Relaxed structures from a DFT study of the reaction SiHCl3(g) → SiHCl2* + Cl* (dissociative adsorption; SiHCl2 goes to the Ge adatom and Cl to the Ge rest atom) at an adatom and the nearest rest atom (bare Ge and bare Ge) on clean Ge(111)-2×2 with adatoms

They can include metastable forms and reference structures, such as a clean host or a free molecule. Learned potentials proposed many of the starting structures, and made any amorphous part.

A slab (Cl3Ge99H13Si), relaxed in r2SCAN+rVV10 with the first 36 atoms held:
116
Lattice="13.8573 0 0 6.9286 12.0007 0 0 0 30" pbc="T T F"
H 0 0 6
H 6.929 0 6
H 3.464 2 6
H 10.393 2 6
H 6.929 4 6
H 13.857 4 6
H 3.464 6 6
H 10.393 6 6
H 6.929 8.001 6
H 13.857 8.001 6
H 10.393 10.001 6
H 17.322 10.001 6
Ge 0 0 7.54
Ge 6.929 0 7.54
Ge 3.464 2 7.54
Ge 10.393 2 7.54
Ge 6.929 4 7.54
Ge 13.857 4 7.54
Ge 3.464 6 7.54
Ge 10.393 6 7.54
Ge 6.929 8.001 7.54
Ge 13.857 8.001 7.54
Ge 10.393 10.001 7.54
Ge 17.322 10.001 7.54
Ge 2.309 0 8.357
Ge 9.238 0 8.357
Ge 5.774 2 8.357
Ge 12.703 2 8.357
Ge 2.309 4 8.357
Ge 9.238 4 8.357
Ge 5.774 6 8.357
Ge 12.703 6 8.357
Ge 9.238 8.001 8.357
Ge 16.167 8.001 8.357
Ge 5.774 10.001 8.357
Ge 12.703 10.001 8.357
Ge 2.306 0.008 10.807
Ge 5.774 2 10.76
Ge 12.712 2 10.807
Ge 2.306 3.992 10.808
Ge 9.233 4.008 10.807
Ge 5.783 6.001 10.808
Ge 12.702 6 10.759
Ge 9.234 7.993 10.808
Ge 16.163 8.009 10.807
Ge 5.774 10.001 10.76
Ge 12.712 10.002 10.807
Ge 16.163 11.994 10.807
Ge 4.632 0.019 11.598
Ge 8.061 1.999 11.596
Ge 4.632 3.979 11.596
Ge 11.56 4.019 11.594
Ge 14.99 6 11.593
Ge 4.631 8.02 11.596
Ge 11.56 7.981 11.593
Ge 8.061 10.001 11.596
Ge 18.489 11.98 11.597
Ge 1.156 1.999 11.669
Ge 8.084 6 11.669
Ge 15.014 10.001 11.669
Ge 4.662 0.074 14.049
Ge 7.999 2.001 14.047
Ge 4.663 3.925 14.047
Ge 11.591 4.072 14.043
Ge 14.928 6.002 14.043
Ge 11.592 7.929 14.043
Ge 4.662 8.075 14.047
Ge 7.999 10.002 14.047
Ge 18.521 11.926 14.048
Ge 1.156 1.999 14.145
Ge 8.082 6.002 14.144
Ge 15.014 10.004 14.145
Ge 10.395 1.997 14.478
Ge 3.466 5.998 14.472
Ge 10.394 9.999 14.479
Ge 0.005 0.006 15.006
Ge 3.458 1.999 15.005
Ge 6.934 4.006 15.002
Ge 13.862 3.993 14.996
Ge 10.388 6 14.991
Ge 6.933 7.996 15.002
Ge 13.863 8.009 14.996
Ge 17.316 10.001 15.005
Ge 13.862 11.995 15.006
Ge 10.386 2.02 16.869
Ge 17.305 6.018 16.862
Ge 10.384 10.015 16.87
Ge 6.842 0.153 17.511
Ge 3.634 2.01 17.508
Ge 6.84 3.864 17.503
Ge 13.776 4.147 17.496
Ge 10.566 6.011 17.486
Ge 13.772 7.868 17.496
Ge 6.845 8.149 17.504
Ge 17.491 10.012 17.508
Ge 20.695 11.861 17.51
Ge 9.291 0.102 18.028
Ge 12.594 2.008 18.029
Ge 9.287 3.925 18.031
Ge 16.219 4.099 18.026
Ge 5.66 6.006 18.008
Ge 16.216 7.921 18.032
Ge 9.291 8.094 18.027
Ge 12.593 10.005 18.029
Ge 9.287 11.918 18.035
Ge 12.714 6.005 18.741
Ge 5.775 2.01 18.768
Ge 5.776 10 18.767
Ge 10.391 2.016 19.463
Ge 3.466 6.005 19.457
Ge 10.392 9.994 19.465
H 10.414 5.943 20.47
Cl 7.582 5.989 21.04
Si 9.529 5.966 21.64
Cl 9.911 7.631 22.74
Cl 9.863 4.309 22.768

A slab (Cl3Ge99H13Si), relaxed in r2SCAN+rVV10 with the first 36 atoms held:
116
Lattice="13.8573 0 0 6.9286 12.0007 0 0 0 30" pbc="T T F"
H 0 0 6
H 6.929 0 6
H 3.464 2 6
H 10.393 2 6
H 6.929 4 6
H 13.857 4 6
H 3.464 6 6
H 10.393 6 6
H 6.929 8.001 6
H 13.857 8.001 6
H 10.393 10.001 6
H 17.322 10.001 6
Ge 0 0 7.54
Ge 6.929 0 7.54
Ge 3.464 2 7.54
Ge 10.393 2 7.54
Ge 6.929 4 7.54
Ge 13.857 4 7.54
Ge 3.464 6 7.54
Ge 10.393 6 7.54
Ge 6.929 8.001 7.54
Ge 13.857 8.001 7.54
Ge 10.393 10.001 7.54
Ge 17.322 10.001 7.54
Ge 2.309 0 8.357
Ge 9.238 0 8.357
Ge 5.774 2 8.357
Ge 12.703 2 8.357
Ge 2.309 4 8.357
Ge 9.238 4 8.357
Ge 5.774 6 8.357
Ge 12.703 6 8.357
Ge 9.238 8.001 8.357
Ge 16.167 8.001 8.357
Ge 5.774 10.001 8.357
Ge 12.703 10.001 8.357
Ge 2.305 0.009 10.807
Ge 5.773 2 10.759
Ge 12.711 2.001 10.808
Ge 9.233 4.009 10.808
Ge 16.161 3.994 10.807
Ge 5.782 6.001 10.808
Ge 12.702 6.001 10.759
Ge 9.234 7.994 10.807
Ge 16.162 8.009 10.807
Ge 5.774 10 10.76
Ge 12.71 10.001 10.808
Ge 16.162 11.994 10.807
Ge 4.63 0.019 11.597
Ge 8.06 1.999 11.594
Ge 4.63 3.979 11.594
Ge 11.559 4.02 11.597
Ge 14.989 6 11.596
Ge 4.63 8.02 11.596
Ge 11.559 7.98 11.597
Ge 8.061 10 11.596
Ge 18.488 11.98 11.595
Ge 1.155 2 11.67
Ge 8.084 6.001 11.67
Ge 15.011 10.001 11.67
Ge 4.659 0.073 14.048
Ge 7.996 1.999 14.043
Ge 4.658 3.926 14.043
Ge 11.588 4.074 14.047
Ge 14.924 6.003 14.045
Ge 11.589 7.927 14.047
Ge 18.517 8.075 14.046
Ge 7.997 10.003 14.046
Ge 18.519 11.927 14.044
Ge 15.012 2.003 14.145
Ge 8.084 6.005 14.146
Ge 15.01 10.003 14.145
Ge 10.391 1.997 14.474
Ge 3.463 5.999 14.475
Ge 10.39 9.998 14.481
Ge 13.86 0.008 15.001
Ge 3.457 2 15.004
Ge 6.931 4.007 14.99
Ge 13.859 3.995 15.002
Ge 10.387 6 15.006
Ge 6.93 7.997 15.003
Ge 13.861 8.008 15.003
Ge 17.314 10.001 15
Ge 13.858 11.996 15.004
Ge 10.392 2.013 16.865
Ge 17.307 6.016 16.866
Ge 10.392 10.019 16.871
Ge 6.843 0.154 17.506
Ge 3.632 2.01 17.506
Ge 6.839 3.861 17.484
Ge 13.771 4.153 17.503
Ge 10.56 6.01 17.508
Ge 13.768 7.863 17.504
Ge 6.844 8.155 17.504
Ge 17.488 10.011 17.5
Ge 20.697 11.863 17.501
Ge 9.289 0.098 18.028
Ge 12.595 2.007 18.028
Ge 9.286 3.917 18.017
Ge 16.218 4.097 18.03
Ge 5.665 6.006 18.008
Ge 16.216 7.921 18.033
Ge 9.29 8.098 18.027
Ge 12.596 10.007 18.033
Ge 9.287 11.92 18.036
Ge 5.777 2.013 18.761
Ge 12.704 6.006 18.765
Ge 19.628 10.01 18.76
Ge 10.384 2.009 19.456
Ge 3.471 6.005 19.457
Ge 10.386 9.997 19.463
H 7.42 4.918 20.415
Cl 7.128 7.599 21.415
Cl 9.921 5.819 21.509
Si 7.891 5.72 21.552
Cl 7.275 4.858 23.282

A slab (Cl3Ge99H13Si), relaxed in r2SCAN+rVV10 with the first 36 atoms held:
116
Lattice="13.8573 0 0 6.9286 12.0007 0 0 0 30" pbc="T T F"
H 0 0 6
H 6.929 0 6
H 3.464 2 6
H 10.393 2 6
H 6.929 4 6
H 13.857 4 6
H 3.464 6 6
H 10.393 6 6
H 6.929 8.001 6
H 13.857 8.001 6
H 10.393 10.001 6
H 17.322 10.001 6
Ge 0 0 7.54
Ge 6.929 0 7.54
Ge 3.464 2 7.54
Ge 10.393 2 7.54
Ge 6.929 4 7.54
Ge 13.857 4 7.54
Ge 3.464 6 7.54
Ge 10.393 6 7.54
Ge 6.929 8.001 7.54
Ge 13.857 8.001 7.54
Ge 10.393 10.001 7.54
Ge 17.322 10.001 7.54
Ge 2.309 0 8.357
Ge 9.238 0 8.357
Ge 5.774 2 8.357
Ge 12.703 2 8.357
Ge 2.309 4 8.357
Ge 9.238 4 8.357
Ge 5.774 6 8.357
Ge 12.703 6 8.357
Ge 9.238 8.001 8.357
Ge 16.167 8.001 8.357
Ge 5.774 10.001 8.357
Ge 12.703 10.001 8.357
Ge 2.307 0.008 10.807
Ge 5.776 2 10.76
Ge 12.71 2 10.807
Ge 2.307 3.994 10.808
Ge 9.234 4.008 10.808
Ge 5.783 6.002 10.808
Ge 12.704 6 10.759
Ge 9.236 7.993 10.807
Ge 16.164 8.009 10.808
Ge 5.775 10.001 10.76
Ge 12.712 10 10.808
Ge 16.163 11.994 10.808
Ge 4.633 0.019 11.596
Ge 8.063 2 11.598
Ge 4.633 3.98 11.596
Ge 11.56 4.02 11.596
Ge 14.992 6.001 11.596
Ge 4.632 8.021 11.598
Ge 11.561 7.979 11.597
Ge 8.063 9.999 11.595
Ge 18.488 11.98 11.597
Ge 1.154 2 11.665
Ge 8.084 6 11.669
Ge 15.013 10.001 11.671
Ge 4.664 0.072 14.047
Ge 8 2.001 14.048
Ge 4.664 3.927 14.046
Ge 11.589 4.075 14.048
Ge 14.929 6.003 14.045
Ge 11.592 7.925 14.048
Ge 18.518 8.076 14.05
Ge 7.999 10 14.043
Ge 18.519 11.925 14.047
Ge 15.009 2.002 14.138
Ge 8.084 6.002 14.146
Ge 15.012 10.003 14.148
Ge 10.397 1.997 14.477
Ge 3.466 5.999 14.476
Ge 10.394 9.997 14.474
Ge 0.006 0.005 14.997
Ge 3.454 1.999 14.988
Ge 6.936 4.007 15.004
Ge 13.862 3.996 14.997
Ge 10.386 6 15.005
Ge 6.933 7.995 15.004
Ge 13.864 8.007 15.005
Ge 17.314 10.001 15.008
Ge 13.862 11.996 15.008
Ge 10.387 2.016 16.869
Ge 17.318 6.023 16.869
Ge 10.392 10.014 16.865
Ge 6.844 0.151 17.512
Ge 3.614 2.009 17.484
Ge 6.841 3.86 17.507
Ge 13.774 4.156 17.499
Ge 10.558 6.01 17.508
Ge 13.77 7.861 17.508
Ge 6.844 8.154 17.504
Ge 17.486 10.012 17.511
Ge 20.7 11.856 17.497
Ge 9.294 0.104 18.039
Ge 12.611 2.005 18.007
Ge 9.293 3.915 18.039
Ge 16.219 4.101 18.017
Ge 5.669 6.005 18.026
Ge 16.217 7.918 18.04
Ge 9.291 8.101 18.027
Ge 12.596 10.006 18.024
Ge 9.286 11.916 18.025
Ge 5.742 2.006 18.738
Ge 12.7 6.005 18.762
Ge 19.631 10.006 18.762
Ge 10.434 2.004 19.462
Ge 3.467 5.995 19.464
Ge 10.393 10.008 19.462
H 7.85 2.073 20.849
Cl 14.025 11.335 21.374
Si 7.613 1.201 22.003
Cl 9.329 1.075 23.091
Cl 6.129 1.973 23.15
